Relaxed point defects in Na4MgC6N6S6 (P-31c)

Each is one defect in a periodic cell, named by the atoms that it adds and removes. Nearby atoms may have rearranged, and its site needn't be the most stable one. Unless it was free, the lattice is the bulk crystal's, which may come from another functional.

One N vacancy (C24Mg4N23Na16S24, charge +1), loosely relaxed in r2SCAN:
91
Lattice="8.6081 0 0 4.304 7.4548 0 0 0 27.6727" pbc="T T T"
Na 4.357 2.463 0.321
S 8.764 2.608 1.443
S 6.511 6.056 1.425
S 10.607 6.249 1.546
C 7.206 2.523 1.889
C 2.859 4.917 1.887
C 7.276 7.415 1.873
N 3.538 0.936 2.218
N 6.079 2.48 2.229
N 3.477 3.948 2.152
Na 8.622 4.956 3.194
Mg 4.338 2.477 3.424
N 2.567 2.579 4.686
N 5.194 3.989 4.763
N 5.115 1.048 4.912
C 10.033 2.618 4.97
C 5.886 4.917 4.977
C 5.689 0.066 5.224
S 8.448 2.663 5.335
S 6.856 6.193 5.259
S 10.769 6.153 5.625
Na 0.301 0.002 6.318
Na 4.166 2.624 6.485
Na 8.606 4.914 7.179
S 2.295 1.298 8.323
S 4.354 4.778 8.443
C 7.545 2.956 8.744
C 7.287 7.339 8.728
C 2.772 4.752 8.795
N 7.768 6.308 9.033
N 10.235 4.706 9.09
S 7.201 1.53 9.165
Mg 8.583 4.954 10.439
Na 3.607 2.759 10.602
N 6.778 4.814 11.506
N 9.332 3.36 11.594
N 9.331 6.405 11.73
C 5.42 0.046 11.92
C 5.665 4.878 11.892
C 9.878 2.386 11.983
S 5.981 1.54 12.158
S 4.131 4.942 12.418
S 2.08 1.069 12.45
Na 8.523 4.882 13.556
Na 4.167 2.483 14.251
Na 4.319 7.351 14.349
S 10.456 6.236 15.337
S 8.706 2.607 15.374
S 6.562 5.929 15.42
C 7.109 2.543 15.672
C 11.333 4.917 15.698
C 7.256 7.367 15.744
N 5.954 2.511 15.901
N 3.448 0.95 15.992
N 3.351 3.958 15.976
Mg 4.283 2.489 17.303
Na 8.613 4.932 17.47
N 5.187 3.978 18.518
N 5.139 0.99 18.555
N 2.575 2.54 18.559
C 10.048 2.558 18.879
C 5.793 4.932 18.854
C 9.981 7.439 18.855
S 10.716 6.045 19.241
S 8.479 2.601 19.293
S 6.65 6.24 19.287
Na 4.323 2.505 20.395
Na 0.023 0.013 20.849
Na 8.639 4.977 21.133
S 6.271 1.229 22.24
S 4.471 4.838 22.243
S 2.25 1.457 22.262
C 2.978 0.052 22.626
C 7.139 2.544 22.63
C 2.893 4.896 22.63
N 7.756 3.503 22.93
N 10.361 4.929 22.926
N 7.815 6.494 22.906
Na 4.334 2.504 24.174
Mg 8.639 4.985 24.195
N 9.533 3.518 25.511
N 6.916 4.956 25.487
N 9.453 6.504 25.496
C 5.688 0.054 25.789
C 1.541 2.553 25.792
C 5.778 4.902 25.787
S 2.402 1.225 26.155
S 6.43 1.451 26.166
S 4.205 4.809 26.181
Na 8.635 4.988 27.256
Na 0.03 0.014 27.48

One N vacancy (C24Mg4N23Na16S24, charge -1), loosely relaxed in r2SCAN:
91
Lattice="8.6081 0 0 4.304 7.4548 0 0 0 27.6727" pbc="T T T"
Na 4.295 7.432 0.149
Na 4.333 2.458 0.356
S 8.76 2.638 1.436
S 6.524 6.014 1.474
S 10.56 6.231 1.507
C 7.187 2.546 1.829
C 11.433 4.899 1.831
C 7.28 7.405 1.838
N 3.535 0.948 2.118
N 6.047 2.494 2.121
N 3.447 3.931 2.086
Mg 4.346 2.473 3.475
Na 8.629 4.954 3.651
N 5.157 0.982 4.742
N 2.634 2.536 4.664
N 5.212 3.974 4.677
C 1.484 2.56 4.933
C 5.814 4.937 4.995
C 9.974 7.421 5.055
S 8.521 2.572 5.312
S 10.684 6.023 5.449
S 6.669 6.246 5.409
Na 4.367 2.534 6.632
Na 8.617 0.271 7.192
Na 8.629 4.78 7.299
S 6.62 1.938 8.28
S 2.354 1.405 8.424
S 4.312 5 8.354
C 11.369 4.946 8.845
C 7.263 7.391 8.763
C 7.506 3.188 8.925
N 7.657 6.315 9.047
N 10.249 4.889 9.202
Na 5.324 3.034 10.249
Mg 8.372 4.711 10.273
N 9.256 6.347 11.627
N 9.309 3.335 11.677
N 6.719 4.831 11.764
C 9.804 7.34 11.943
C 9.981 2.41 11.968
C 5.598 4.882 12.142
S 2.279 1.126 12.372
S 6.27 1.261 12.375
S 4.015 4.83 12.51
Na 8.528 4.87 13.386
Na 8.556 0.011 13.638
Na 4.21 2.403 14.132
S 8.691 2.59 15.332
S 6.469 5.997 15.367
S 10.49 6.197 15.36
C 7.118 2.52 15.722
C 11.353 4.881 15.744
C 7.211 7.382 15.764
N 5.979 2.481 16.022
N 3.363 3.921 16.04
N 3.452 0.928 16.07
Na 8.575 4.948 17.178
Mg 4.278 2.463 17.28
N 5.113 0.973 18.64
N 2.573 2.53 18.623
N 5.172 3.949 18.594
C 10.037 2.561 18.903
C 5.786 4.91 18.889
C 9.955 7.414 18.91
S 8.456 2.618 19.274
S 10.69 6.009 19.259
S 6.653 6.228 19.281
Na 4.297 2.496 20.386
Na 4.294 7.437 20.692
Na 8.631 4.96 21.096
S 6.258 1.22 22.241
S 4.448 4.84 22.242
S 2.223 1.438 22.26
C 2.96 0.037 22.615
C 7.127 2.537 22.626
C 2.873 4.892 22.63
N 7.743 3.498 22.921
N 10.341 4.918 22.927
N 7.803 6.479 22.889
Na 4.32 2.494 24.239
Mg 8.619 4.977 24.213
N 9.508 3.514 25.51
N 6.897 4.955 25.478
N 9.427 6.5 25.483
C 5.676 0.044 25.778
C 1.511 2.544 25.787
C 5.759 4.905 25.778
S 2.362 1.212 26.148
S 6.428 1.429 26.162
S 4.187 4.815 26.174
Na 8.61 4.99 27.341

One Na vacancy (C24Mg4N24Na15S24, charge -1), loosely relaxed in r2SCAN:
91
Lattice="8.6081 0 0 4.304 7.4548 0 0 0 27.6727" pbc="T T T"
Na 12.895 7.446 0.16
Na 4.321 2.472 0.403
S 8.725 2.547 1.4
S 6.475 6.069 1.407
S 10.607 6.258 1.434
C 7.163 2.511 1.836
C 11.435 4.925 1.826
C 7.238 7.436 1.832
N 3.428 3.955 2.125
N 3.488 0.971 2.154
N 6.03 2.498 2.164
Mg 4.305 2.489 3.451
N 2.579 2.535 4.736
N 5.17 3.977 4.738
N 5.13 0.99 4.774
C 10.056 2.539 5.07
C 5.771 4.934 5.077
C 9.982 7.442 5.067
S 8.496 2.546 5.513
S 10.736 6.062 5.455
S 6.605 6.251 5.527
Na 4.297 2.502 6.492
Na 12.893 7.433 6.737
Na 8.634 4.957 7.123
S 6.251 1.216 8.436
S 4.444 4.831 8.445
S 2.224 1.439 8.459
C 2.962 0.045 8.827
C 7.109 2.534 8.826
C 2.872 4.877 8.836
N 7.724 3.494 9.127
N 10.339 4.907 9.133
N 7.801 6.487 9.109
Na 4.312 2.492 10.227
Mg 8.611 4.971 10.344
N 9.494 3.504 11.719
N 6.893 4.949 11.691
N 9.423 6.488 11.697
C 5.663 0.037 11.987
C 1.499 2.537 11.998
C 5.754 4.9 11.986
S 2.358 1.206 12.356
S 6.403 1.433 12.365
S 4.178 4.812 12.374
Na 8.611 4.98 13.452
Na 0.012 0.003 13.729
Na 4.307 2.47 14.177
S 8.735 2.64 15.326
S 6.505 6.023 15.336
S 10.557 6.247 15.345
C 7.162 2.557 15.72
C 11.408 4.917 15.71
C 7.249 7.412 15.721
N 3.492 0.96 16.012
N 6.023 2.51 16.016
N 3.412 3.948 15.989
Mg 4.301 2.483 17.293
Na 8.602 4.966 17.304
N 5.118 0.976 18.597
N 2.577 2.539 18.57
N 5.18 3.96 18.577
C 10.045 2.569 18.867
C 5.794 4.921 18.874
C 9.958 7.419 18.879
S 10.693 6.02 19.245
S 8.472 2.622 19.26
S 6.655 6.24 19.264
Na 4.286 2.489 20.418
Na 0.011 0.021 20.856
Na 8.618 4.961 21.13
S 6.253 1.215 22.213
S 2.223 1.436 22.235
S 4.44 4.829 22.218
C 2.951 0.029 22.593
C 7.122 2.532 22.598
C 2.863 4.886 22.603
N 7.738 3.492 22.893
N 10.331 4.917 22.9
N 7.789 6.471 22.873
Mg 8.612 4.966 24.246
Na 4.31 2.48 24.349
N 9.51 3.5 25.482
N 6.886 4.928 25.456
N 9.415 6.495 25.461
C 5.657 0.044 25.75
C 1.515 2.531 25.761
C 5.745 4.884 25.751
S 2.364 1.202 26.124
S 6.404 1.431 26.13
S 4.174 4.807 26.142
Na 8.606 4.963 27.463

One interstitial Na atom (C24Mg4N24Na17S24, charge +1), loosely relaxed in r2SCAN:
93
Lattice="8.6081 0 0 4.304 7.4548 0 0 0 27.6727" pbc="T T T"
Na 4.328 2.467 0.284
S 6.373 6.07 1.534
S 8.762 2.488 1.552
S 10.672 6.326 1.553
C 7.176 2.476 1.91
C 2.857 4.947 1.883
C 7.192 7.431 1.89
N 3.424 3.947 2.144
N 3.479 0.958 2.164
N 6.03 2.474 2.183
Mg 4.298 2.471 3.454
Na 8.618 4.963 3.46
Na 4.292 7.431 3.455
N 2.571 2.514 4.731
N 5.161 3.967 4.732
N 5.123 0.97 4.765
C 10.034 2.485 5.01
C 5.74 4.956 5.003
C 10.013 7.435 5.026
S 8.45 2.451 5.373
S 10.821 6.064 5.355
S 6.55 6.322 5.352
Na 4.29 2.5 6.619
Na 8.618 4.962 7.288
Na 0.019 0.015 7.571
S 6.181 1.235 8.449
S 2.274 1.499 8.479
S 4.466 4.765 8.455
C 2.974 0.058 8.763
C 7.091 2.544 8.767
C 2.875 4.859 8.774
N 7.733 3.501 9.014
N 10.332 4.911 9.02
N 7.798 6.479 8.988
Mg 8.614 4.972 10.379
Na 4.316 2.492 10.58
N 9.494 3.495 11.631
N 6.883 4.959 11.6
N 9.438 6.496 11.605
C 5.683 0.033 11.93
C 1.488 2.53 11.943
C 5.752 4.918 11.931
S 2.329 1.203 12.345
S 6.427 1.412 12.353
S 4.189 4.84 12.365
Na 8.595 4.981 13.483
Na 12.899 7.451 13.995
Na 4.303 2.469 14.237
S 8.739 2.652 15.318
S 6.513 6.011 15.332
S 10.543 6.246 15.34
C 7.164 2.56 15.712
C 11.407 4.918 15.701
C 7.251 7.408 15.714
N 3.49 0.957 16.006
N 6.025 2.507 16.01
N 3.413 3.952 15.981
Mg 4.3 2.483 17.289
Na 8.599 4.964 17.3
N 5.122 0.975 18.599
N 2.574 2.54 18.568
N 5.179 3.964 18.576
C 10.043 2.573 18.868
C 5.797 4.922 18.875
C 9.958 7.417 18.88
S 10.684 6.008 19.24
S 8.467 2.635 19.26
S 6.669 6.237 19.265
Na 4.286 2.49 20.351
Na 4.297 7.437 20.595
Na 8.627 4.96 21.105
S 6.287 1.212 22.218
S 2.203 1.41 22.239
S 4.437 4.86 22.225
C 2.942 0.024 22.643
C 7.14 2.524 22.647
C 2.873 4.906 22.656
N 7.746 3.48 22.978
N 10.35 4.928 22.987
N 7.785 6.477 22.958
Na 4.319 2.493 23.991
Mg 8.619 4.97 24.206
N 9.509 3.507 25.596
N 6.903 4.937 25.563
N 9.42 6.49 25.57
C 5.648 0.059 25.809
C 1.539 2.543 25.821
C 5.753 4.864 25.809
S 2.445 1.222 26.104
S 6.366 1.486 26.118
S 4.165 4.742 26.132
Na 0.025 0.013 27.004
Na 8.613 4.976 27.291

One interstitial Mg atom (C24Mg5N24Na16S24, charge +2), loosely relaxed in r2SCAN:
93
Lattice="8.6081 0 0 4.304 7.4548 0 0 0 27.6727" pbc="T T T"
Na 4.39 2.465 0.23
S 6.086 6.407 1.245
S 8.793 2.39 1.527
C 2.844 0.081 1.702
C 7.209 2.458 1.908
S 11.175 6.583 2.022
N 3.6 0.885 2.133
N 3.484 3.928 2.098
C 3.095 5.036 2.077
N 6.069 2.469 2.204
Mg 0.312 0.246 3.12
Na 8.683 6.123 3.441
Mg 4.329 2.432 3.482
N 2.529 2.433 4.649
N 5.102 0.952 4.843
C 1.382 2.239 4.847
N 5.081 3.959 4.755
C 5.573 5.024 4.8
S 6.231 6.514 4.898
S 8.416 1.894 5.055
C 9.936 7.426 5.251
S 10.641 6.04 5.668
Na 4.252 2.541 6.677
Na 8.664 5.015 7.39
S 6.235 1.216 8.542
S 2.204 1.506 8.552
S 4.489 4.859 8.574
C 2.943 0.084 8.812
C 7.117 2.55 8.795
C 2.898 4.91 8.895
N 7.764 3.516 8.999
N 7.771 6.505 9.037
N 10.354 4.957 9.143
Na 8.62 0.063 10.152
Mg 8.598 4.987 10.393
Na 4.323 2.5 10.489
N 6.866 4.973 11.625
N 9.454 3.489 11.675
N 9.415 6.496 11.673
C 5.725 0.004 11.961
C 10.031 2.501 11.962
C 5.734 4.956 11.952
S 2.221 1.129 12.316
S 6.571 1.346 12.328
S 4.161 4.93 12.366
Na 8.585 4.963 13.515
Na 4.306 2.466 14.235
Na 12.897 7.439 14.22
S 8.742 2.658 15.362
S 6.523 5.988 15.375
S 10.514 6.229 15.379
C 7.163 2.561 15.73
C 11.391 4.906 15.723
C 7.259 7.394 15.73
N 3.49 0.953 16.003
N 6.021 2.504 16.016
N 3.409 3.943 15.989
Mg 4.297 2.475 17.293
Na 8.584 4.954 17.287
N 5.112 0.963 18.608
N 2.573 2.534 18.584
N 5.178 3.952 18.602
C 10.04 2.585 18.871
C 5.808 4.905 18.889
C 9.938 7.395 18.876
S 8.459 2.664 19.243
S 10.652 5.976 19.22
S 6.692 6.216 19.262
Na 4.288 2.49 20.348
Na 12.891 7.441 20.304
Na 8.626 4.965 21.103
S 6.346 1.142 22.215
S 2.095 1.328 22.272
S 4.445 5.044 22.287
C 7.161 2.493 22.606
C 11.478 4.993 22.691
C 7.207 7.434 22.688
N 7.75 3.465 22.918
N 10.344 4.949 23.006
N 7.788 6.464 23.024
Na 4.354 2.455 24.094
Mg 8.611 4.907 24.24
Na 0.072 0.001 24.351
N 9.48 3.345 25.476
N 6.871 4.819 25.532
C 1.559 2.415 25.714
N 9.42 6.322 25.727
C 5.714 4.799 25.768
C 9.973 7.357 25.859
S 2.487 1.119 26.001
S 6.444 1.319 26.02
S 4.123 4.774 26.067
Na 8.542 4.649 27.235

N in place of one S atom (C24Mg4N25Na16S23, charge -1), loosely relaxed in r2SCAN:
92
Lattice="8.6081 0 0 4.304 7.4548 0 0 0 27.6727" pbc="T T T"
Na 12.884 7.44 0.254
Na 4.226 2.458 0.406
S 10.511 6.294 1.44
S 8.666 2.623 1.521
S 6.462 5.997 1.487
C 7.069 2.547 1.838
C 11.344 4.947 1.788
C 7.185 7.405 1.863
N 3.4 0.968 2.147
N 5.923 2.506 2.101
N 3.323 3.962 2.062
Mg 4.148 2.515 3.52
Na 8.609 4.474 3.897
N 5.262 4.001 4.606
N 5.183 1.021 4.679
N 2.632 2.641 4.858
C 5.749 0.022 4.951
C 5.857 4.949 4.976
C 10.096 2.772 5.272
S 10.827 6.098 5.316
S 6.714 6.245 5.451
N 8.938 2.92 5.693
Na 8.586 0.637 6.287
Na 4.321 2.542 6.48
Na 8.679 4.688 7.225
S 6.272 1.166 8.363
S 2.226 1.35 8.407
S 4.456 4.779 8.463
C 7.121 2.46 8.847
C 2.885 4.826 8.846
C 7.247 7.404 8.791
N 10.35 4.855 9.145
N 7.776 6.392 9.088
N 7.733 3.398 9.214
Na 4.282 2.428 10.155
Mg 8.618 4.93 10.353
N 6.901 4.925 11.72
N 9.42 6.475 11.684
N 9.515 3.494 11.762
C 5.659 0.026 11.968
C 1.523 2.523 12.017
C 5.759 4.881 12.003
S 2.388 1.187 12.342
S 6.394 1.428 12.338
S 4.18 4.798 12.379
Na 8.613 4.989 13.452
Na 0.019 0.005 13.628
Na 4.305 2.465 14.158
S 8.73 2.634 15.33
S 6.499 6.028 15.339
S 10.56 6.247 15.349
C 7.159 2.551 15.726
C 11.408 4.916 15.719
C 7.245 7.414 15.73
N 3.488 0.96 16.028
N 6.02 2.503 16.028
N 3.411 3.948 16.002
Mg 4.298 2.483 17.289
Na 8.598 4.969 17.254
N 5.115 0.98 18.616
N 2.576 2.541 18.584
N 5.175 3.96 18.589
C 10.043 2.568 18.879
C 5.791 4.921 18.882
C 9.956 7.423 18.892
S 8.468 2.619 19.267
S 10.691 6.021 19.25
S 6.656 6.239 19.269
Na 4.281 2.496 20.404
Na 8.611 0.014 20.801
Na 8.62 4.953 21.118
S 6.252 1.218 22.232
S 4.441 4.835 22.235
S 2.221 1.442 22.253
C 2.954 0.035 22.601
C 7.12 2.535 22.618
C 2.864 4.886 22.622
N 7.737 3.495 22.91
N 10.332 4.911 22.917
N 7.795 6.476 22.87
Mg 8.606 4.976 24.234
Na 4.307 2.478 24.322
N 9.48 3.512 25.515
N 6.873 4.956 25.459
N 9.41 6.507 25.461
C 5.651 0.052 25.766
C 1.478 2.539 25.791
C 5.735 4.902 25.761
S 2.319 1.2 26.147
S 6.39 1.438 26.164
S 4.165 4.814 26.158
Na 8.555 4.996 27.399

N in place of one C atom (C23Mg4N25Na16S24, charge +1), loosely relaxed in r2SCAN:
92
Lattice="8.6081 0 0 4.304 7.4548 0 0 0 27.6727" pbc="T T T"
Na 4.166 2.387 0.162
S 6.556 5.994 1.503
S 10.622 6.134 1.508
S 8.893 2.417 1.652
C 2.89 4.808 1.813
C 7.338 7.369 1.847
N 7.38 2.39 1.996
N 3.53 3.842 2.043
N 3.61 0.911 2.118
N 6.267 2.362 2.243
Mg 4.194 2.445 3.536
Na 8.633 5.405 3.725
N 5.175 3.954 4.622
N 5.132 0.987 4.724
N 2.517 2.545 4.739
C 9.979 2.653 4.996
C 5.731 4.928 4.987
C 5.709 0.021 5.085
S 8.403 2.807 5.324
S 10.771 6.123 5.529
S 6.509 6.263 5.472
Na 4.28 2.507 6.646
Na 8.59 0.017 7.32
Na 8.588 4.983 7.349
S 6.205 1.232 8.44
S 4.441 4.791 8.441
S 2.224 1.474 8.451
C 2.943 0.054 8.791
C 7.093 2.547 8.799
C 2.857 4.866 8.802
N 7.72 3.505 9.075
N 10.321 4.909 9.078
N 7.779 6.492 9.058
Mg 8.605 4.976 10.407
Na 4.311 2.489 10.522
N 6.882 4.956 11.645
N 9.431 6.498 11.641
N 9.495 3.5 11.665
C 5.676 0.039 11.95
C 1.493 2.532 11.958
C 5.747 4.912 11.957
S 2.341 1.202 12.34
S 6.423 1.424 12.353
S 4.177 4.83 12.365
Na 8.604 4.983 13.485
Na 12.909 7.453 13.912
Na 4.302 2.467 14.212
S 8.739 2.642 15.326
S 6.504 6.015 15.336
S 10.554 6.251 15.348
C 7.165 2.553 15.719
C 11.41 4.919 15.711
C 7.245 7.409 15.721
N 3.487 0.955 16.016
N 6.026 2.503 16.02
N 3.412 3.951 15.992
Mg 4.299 2.481 17.285
Na 8.6 4.965 17.256
N 5.118 0.975 18.613
N 2.571 2.54 18.578
N 5.18 3.964 18.58
C 10.039 2.575 18.874
C 5.801 4.921 18.873
C 9.953 7.413 18.887
S 10.676 6 19.234
S 8.46 2.641 19.256
S 6.677 6.236 19.254
Na 4.287 2.495 20.34
Na 12.897 7.442 20.526
Na 8.621 4.951 21.084
S 2.185 1.426 22.242
S 4.431 4.879 22.189
S 6.294 1.219 22.25
C 2.934 0.038 22.62
C 2.875 4.916 22.647
C 7.146 2.533 22.675
N 7.783 6.488 22.91
N 7.754 3.49 22.997
N 10.357 4.93 22.997
Na 4.292 2.494 23.937
Mg 8.615 5.008 24.184
N 6.879 4.993 25.528
N 9.41 6.577 25.487
N 9.466 3.575 25.655
C 5.732 4.839 25.744
C 5.659 0.102 25.834
C 10.018 2.558 25.882
S 4.144 4.629 26.034
S 2.211 1.174 26.167
S 6.418 1.474 26.281
Na 4.231 7.192 27.195
Na 8.596 5.158 27.254

S in place of one N atom (C24Mg4N23Na16S25, charge +1), loosely relaxed in r2SCAN:
92
Lattice="8.6081 0 0 4.304 7.4548 0 0 0 27.6727" pbc="T T T"
Na 4.35 2.488 0.299
S 8.745 2.619 1.418
S 6.503 6.063 1.41
S 10.632 6.266 1.445
C 7.26 7.43 1.846
C 7.19 2.541 1.874
C 2.862 4.939 1.852
N 3.514 0.959 2.184
N 6.065 2.498 2.224
N 3.458 3.973 2.171
Na 8.65 4.983 3.139
Mg 4.32 2.483 3.409
N 2.567 2.55 4.717
N 5.117 0.991 4.828
N 5.187 3.96 4.797
C 10.026 2.601 4.972
C 5.864 4.905 4.987
C 9.979 7.431 5.048
S 6.808 6.205 5.239
S 8.434 2.675 5.3
S 10.731 6.017 5.332
Na 4.466 7.417 6.182
Na 4.202 2.537 6.482
Na 8.668 4.983 7.087
S 2.348 1.223 8.391
S 4.281 4.73 8.435
S 5.633 0.716 8.474
C 6.862 1.618 8.756
C 11.314 4.745 8.805
C 7.161 7.189 8.755
N 7.592 6.119 9.012
S 8.137 2.427 9.054
N 10.166 4.769 9.092
Na 4.112 2.684 10.63
Mg 8.652 5.133 10.582
N 9.478 3.602 11.749
N 6.879 4.983 11.675
N 9.404 6.66 11.722
C 5.62 0.229 11.996
C 5.743 5.007 11.996
C 10.063 2.621 12.053
S 6.328 1.638 12.34
S 2.281 1.285 12.426
S 4.181 5.007 12.423
Na 8.589 5.077 13.664
Na 8.633 0.08 14.279
Na 4.302 2.603 14.297
S 8.763 2.745 15.407
S 6.534 6.063 15.444
S 10.541 6.35 15.415
C 2.971 0.024 15.751
C 7.177 2.654 15.753
C 11.407 5.017 15.761
N 3.508 1.047 15.981
N 6.03 2.602 16.017
N 3.412 4.046 16.026
Mg 4.311 2.547 17.343
Na 8.615 5.004 17.499
N 5.143 1.017 18.579
N 2.583 2.569 18.576
N 5.188 4.011 18.608
C 5.681 0.014 18.885
C 10.055 2.586 18.893
C 5.799 4.97 18.918
S 8.485 2.625 19.302
S 10.719 6.075 19.278
S 6.661 6.284 19.322
Na 4.307 2.514 20.428
Na 0.018 0.022 20.856
Na 8.641 4.974 21.134
S 6.269 1.224 22.244
S 2.233 1.455 22.272
S 4.465 4.85 22.255
C 2.965 0.051 22.632
C 7.135 2.542 22.632
C 2.888 4.901 22.638
N 7.75 3.502 22.929
N 10.356 4.929 22.934
N 7.807 6.495 22.911
Na 4.331 2.504 24.154
Mg 8.63 4.985 24.197
N 9.524 3.52 25.514
N 6.907 4.952 25.486
N 9.435 6.512 25.493
C 5.675 0.063 25.776
C 1.535 2.554 25.785
C 5.767 4.9 25.776
S 2.403 1.227 26.138
S 6.418 1.461 26.146
S 4.19 4.81 26.157
Na 8.62 5.002 27.249
Na 0.034 0.018 27.401

S in place of one C atom (C23Mg4N24Na16S25, charge +2), loosely relaxed in r2SCAN:
92
Lattice="8.6081 0 0 4.304 7.4548 0 0 0 27.6727" pbc="T T T"
Na 3.977 2.467 0.363
S 7.035 2.62 1.208
S 6.52 6.004 1.478
S 8.939 2.608 1.593
S 10.587 6.298 1.577
C 11.398 4.943 1.945
C 7.231 7.396 1.914
N 5.928 2.477 2.172
N 3.354 3.944 2.224
N 3.441 0.948 2.25
Mg 4.244 2.475 3.542
Na 8.576 5.104 3.593
N 5.169 3.978 4.724
N 5.136 0.989 4.797
N 2.563 2.53 4.85
C 10.016 2.567 5.084
C 5.765 4.941 5.051
C 9.982 7.437 5.087
S 8.42 2.626 5.375
S 10.707 6.037 5.464
S 6.607 6.26 5.481
Na 4.299 2.542 6.619
Na 8.592 0.021 7.021
Na 8.584 4.957 7.317
S 6.241 1.228 8.435
S 2.191 1.449 8.5
S 4.453 4.86 8.484
C 2.93 0.044 8.835
C 7.118 2.537 8.828
C 2.867 4.903 8.831
N 7.737 3.492 9.131
N 10.326 4.926 9.096
N 7.781 6.488 9.098
Na 4.33 2.524 10.413
Mg 8.616 4.987 10.4
N 9.49 3.508 11.701
N 6.884 4.977 11.661
N 9.429 6.502 11.695
C 5.684 0.05 11.963
C 1.499 2.54 11.969
C 5.749 4.921 11.972
S 2.362 1.211 12.314
S 6.445 1.441 12.311
S 4.181 4.821 12.381
Na 8.578 4.988 13.489
Na 8.605 0.009 13.839
Na 4.344 2.452 14.195
S 8.735 2.637 15.33
S 6.472 6.014 15.364
S 10.551 6.241 15.366
C 7.164 2.534 15.732
C 11.415 4.913 15.711
C 7.234 7.402 15.722
N 3.487 0.948 16.001
N 6.028 2.476 16.038
N 3.425 3.946 15.981
Mg 4.288 2.47 17.29
Na 8.588 4.946 17.298
N 5.11 0.982 18.619
N 2.553 2.532 18.557
N 5.146 3.97 18.56
C 10.022 2.558 18.857
C 5.775 4.921 18.859
C 9.959 7.424 18.88
S 8.445 2.612 19.248
S 10.703 6.019 19.209
S 6.659 6.224 19.25
Na 4.258 2.508 20.381
Na 12.9 7.442 20.706
Na 8.64 4.952 21.114
S 2.192 1.403 22.211
S 4.456 4.852 22.213
S 6.249 1.225 22.297
C 2.942 0.019 22.609
C 2.888 4.909 22.628
C 7.133 2.537 22.663
N 7.762 3.493 22.943
N 10.361 4.934 22.948
N 7.798 6.477 22.916
Na 4.215 2.503 24.09
Mg 8.633 4.971 24.206
N 9.527 3.502 25.546
N 9.486 6.502 25.472
N 6.945 4.94 25.555
C 5.782 0.031 25.719
C 1.514 2.508 25.77
C 5.8 4.826 25.806
S 6.602 1.403 26.003
S 2.361 1.15 26.051
S 4.214 4.676 26.132
Na 8.727 5.056 27.303
Na 4.437 7.254 27.428

Na in place of one Mg atom (C24Mg3N24Na17S24, charge -1), loosely relaxed in r2SCAN:
92
Lattice="8.6081 0 0 4.304 7.4548 0 0 0 27.6727" pbc="T T T"
Na 12.891 7.434 0.304
Na 4.311 2.452 0.391
S 8.935 2.651 1.499
S 6.453 5.825 1.498
S 10.409 6.392 1.525
C 7.321 2.547 1.712
C 11.326 5.045 1.689
C 7.193 7.262 1.705
N 3.364 4.069 1.819
N 3.44 0.835 1.866
N 6.157 2.491 1.879
Na 4.3 2.484 3.46
Na 8.591 4.944 3.466
N 2.441 2.559 5.036
N 5.184 0.858 5.097
N 5.226 4.088 5.062
C 9.885 2.584 5.205
C 5.873 5.06 5.207
C 10.022 7.272 5.225
S 8.27 2.646 5.42
S 10.741 5.819 5.394
S 6.785 6.393 5.406
Na 4.279 2.498 6.532
Na 4.3 7.425 6.6
Na 8.612 4.964 7.247
S 6.273 1.197 8.51
S 2.187 1.433 8.519
S 4.454 4.876 8.513
C 2.926 0.037 8.869
C 7.135 2.515 8.881
C 2.879 4.921 8.886
N 7.774 6.48 9.141
N 7.748 3.483 9.165
N 10.343 4.94 9.172
Na 4.304 2.501 10.265
Mg 8.613 4.977 10.392
N 6.892 4.944 11.729
N 9.417 6.499 11.737
N 9.505 3.512 11.76
C 5.662 0.047 12.018
C 1.508 2.541 12.026
C 5.751 4.896 12.015
S 2.367 1.206 12.371
S 6.409 1.442 12.387
S 4.174 4.809 12.397
Na 8.598 4.982 13.49
Na 0.017 0.005 13.733
Na 4.313 2.472 14.186
S 8.737 2.637 15.335
S 6.498 6.021 15.344
S 10.558 6.25 15.354
C 7.164 2.554 15.726
C 11.408 4.917 15.714
C 7.245 7.41 15.725
N 3.491 0.957 16.013
N 6.024 2.507 16.019
N 3.411 3.947 15.988
Mg 4.299 2.481 17.291
Na 8.601 4.965 17.303
N 5.118 0.976 18.594
N 2.574 2.539 18.562
N 5.178 3.963 18.568
C 10.041 2.566 18.857
C 5.792 4.925 18.862
C 9.96 7.419 18.87
S 8.467 2.615 19.247
S 10.698 6.02 19.229
S 6.654 6.244 19.249
Na 4.286 2.495 20.399
Na 0.015 0.021 20.851
Na 8.627 4.963 21.096
S 6.249 1.215 22.191
S 2.227 1.448 22.213
S 4.453 4.829 22.191
C 2.96 0.041 22.559
C 7.118 2.535 22.567
C 2.874 4.883 22.569
N 7.803 6.483 22.828
N 7.734 3.499 22.851
N 10.339 4.911 22.854
Mg 8.621 4.972 24.194
Na 4.322 2.49 24.319
N 9.499 3.487 25.441
N 6.891 4.964 25.414
N 9.451 6.491 25.419
C 5.704 0.037 25.702
C 1.499 2.513 25.712
C 5.747 4.922 25.699
S 2.348 1.183 26.067
S 6.452 1.422 26.076
S 4.176 4.84 26.081
Na 8.607 4.969 27.324
